Relaxed surfaces of NaAs4O6I (P6/mmm)

Miller indices refer to the conventional cell with roughly a = 5.3 Å, c = 8.7 Å. A slab's termination, or an adsorbate's site, needn't be the most stable one. Unless it was free, the lattice is the bulk crystal's, which may come from another functional.

A (0001) slab (16 As, 4 I, 4 Na and 24 O atoms), relaxed in r2SCAN+rVV10 with the first 26 atoms held:
48
Lattice="5.2971 0 0 0 9.1749 0 0 0 32.6391" pbc="T T F"
Na 0 0 11.865
Na 2.649 4.587 11.865
O 2.649 0 13.379
O 1.324 2.294 13.379
O 3.973 2.294 13.379
O 0 4.587 13.379
O 1.324 6.881 13.379
O 3.973 6.881 13.379
As 2.649 1.529 14.376
As 0 3.058 14.376
As 0 6.117 14.376
As 2.649 7.646 14.376
I 0 0 16.32
I 2.649 4.587 16.32
As 2.649 1.529 18.263
As 0 3.058 18.263
As 0 6.117 18.263
As 2.649 7.646 18.263
O 2.649 0 19.26
O 1.324 2.294 19.26
O 3.973 2.294 19.26
O 0 4.587 19.26
O 1.324 6.881 19.26
O 3.973 6.881 19.26
Na 0 0 20.774
Na 2.649 4.587 20.774
I 0 0 7.828
As 2.649 1.527 9.363
As 0 3.053 9.425
As 0 6.122 9.425
As 2.649 7.648 9.363
O 2.649 0 10.327
O 1.343 2.326 10.368
O 3.954 2.326 10.368
O 0 4.587 10.4
O 1.343 6.849 10.368
O 3.954 6.849 10.368
O 2.649 0 22.24
O 1.306 2.262 22.271
O 3.992 2.262 22.271
O 0 4.587 22.312
O 1.306 6.913 22.271
O 3.992 6.913 22.271
As 2.649 1.535 23.214
As 2.649 7.64 23.214
As 0 3.06 23.276
As 0 6.115 23.276
I 2.649 4.587 24.811

A (11-20) slab (24 As, 6 I, 6 Na and 36 O atoms), relaxed in r2SCAN+rVV10 with the first 28 atoms held:
72
Lattice="8.9095 0 0 0 9.1749 0 0 0 30.7114" pbc="T T F"
O 1.514 2.294 12.707
O 7.395 2.294 12.707
O 1.514 6.881 12.707
O 7.395 6.881 12.707
Na 0 0 14.031
I 4.455 0 14.031
As 2.512 3.058 14.031
As 6.398 3.058 14.031
O 1.514 4.587 14.031
O 7.395 4.587 14.031
As 2.512 6.117 14.031
As 6.398 6.117 14.031
O 1.514 2.294 15.356
O 7.395 2.294 15.356
O 1.514 6.881 15.356
O 7.395 6.881 15.356
O 1.514 0 16.68
O 7.395 0 16.68
As 2.512 1.529 16.68
As 6.398 1.529 16.68
Na 0 4.587 16.68
I 4.455 4.587 16.68
As 2.512 7.646 16.68
As 6.398 7.646 16.68
O 1.514 2.294 18.004
O 7.395 2.294 18.004
O 1.514 6.881 18.004
O 7.395 6.881 18.004
O 0 2.785 8.024
O 0 6.389 8.024
As 1.649 3.045 8.676
As 7.261 3.045 8.676
As 1.649 6.13 8.676
As 7.261 6.13 8.676
I 4.455 0 8.944
O 1.377 4.587 9.574
O 7.532 4.587 9.574
Na 0 0 9.988
O 1.401 2.012 10.098
O 7.509 2.012 10.098
O 1.401 7.163 10.098
O 7.509 7.163 10.098
I 4.455 4.587 11.291
As 2.565 1.562 11.407
As 6.345 1.562 11.407
As 2.565 7.613 11.407
As 6.345 7.613 11.407
O 1.685 0 11.627
O 7.224 0 11.627
Na 0 4.587 11.983
Na 0 0 18.729
O 1.685 4.587 19.084
O 7.224 4.587 19.084
As 2.565 3.026 19.304
As 6.345 3.026 19.304
As 2.565 6.149 19.304
As 6.345 6.149 19.304
I 4.455 0 19.42
O 1.401 2.576 20.613
O 7.509 2.576 20.613
O 1.401 6.599 20.613
O 7.509 6.599 20.613
Na 0 4.587 20.723
O 1.377 0 21.138
O 7.532 0 21.138
I 4.455 4.587 21.767
As 1.649 1.543 22.036
As 7.26 1.543 22.036
As 1.649 7.632 22.036
As 7.26 7.632 22.036
O 0 1.802 22.687
O 0 7.373 22.687

A (0001) slab (24 As, 6 I, 6 Na and 36 O atoms), relaxed in r2SCAN+rVV10 with the first 26 atoms held:
72
Lattice="5.2971 0 0 0 9.1749 0 0 0 41.5486" pbc="T T F"
I 0 0 16.32
I 2.649 4.587 16.32
As 2.649 1.529 18.263
As 0 3.058 18.263
As 0 6.117 18.263
As 2.649 7.646 18.263
O 2.649 0 19.26
O 1.324 2.294 19.26
O 3.973 2.294 19.26
O 0 4.587 19.26
O 1.324 6.881 19.26
O 3.973 6.881 19.26
Na 0 0 20.774
Na 2.649 4.587 20.774
O 2.649 0 22.289
O 1.324 2.294 22.289
O 3.973 2.294 22.289
O 0 4.587 22.289
O 1.324 6.881 22.289
O 3.973 6.881 22.289
As 2.649 1.529 23.286
As 0 3.058 23.286
As 0 6.117 23.286
As 2.649 7.646 23.286
I 0 0 25.229
I 2.649 4.587 25.229
I 0 0 7.82
As 2.649 1.539 9.351
As 0 3.063 9.443
As 0 6.112 9.443
As 2.649 7.636 9.351
O 2.649 0 10.297
O 1.331 2.295 10.372
O 3.966 2.295 10.372
O 0 4.587 10.431
O 1.331 6.88 10.372
O 3.966 6.88 10.372
Na 0 0 11.559
Na 2.649 4.587 12.187
O 2.649 0 13.364
O 1.335 2.324 13.402
O 3.962 2.324 13.402
O 0 4.587 13.438
O 1.335 6.851 13.402
O 3.962 6.851 13.402
As 2.649 1.518 14.355
As 0 3.047 14.39
As 0 6.128 14.39
As 2.649 7.657 14.355
As 2.649 1.54 27.159
As 0 3.07 27.194
As 0 6.105 27.194
As 2.649 7.635 27.159
O 2.649 0 28.111
O 1.313 2.263 28.147
O 3.984 2.263 28.147
O 1.313 6.912 28.147
O 3.984 6.912 28.147
O 0 4.587 28.184
Na 0 0 29.362
Na 2.649 4.587 29.99
O 2.649 0 31.118
O 1.317 2.293 31.176
O 3.98 2.293 31.176
O 1.317 6.882 31.176
O 3.98 6.882 31.176
O 0 4.587 31.252
As 2.649 1.525 32.105
As 2.649 7.65 32.105
As 0 3.048 32.197
As 0 6.127 32.197
I 2.649 4.587 33.728
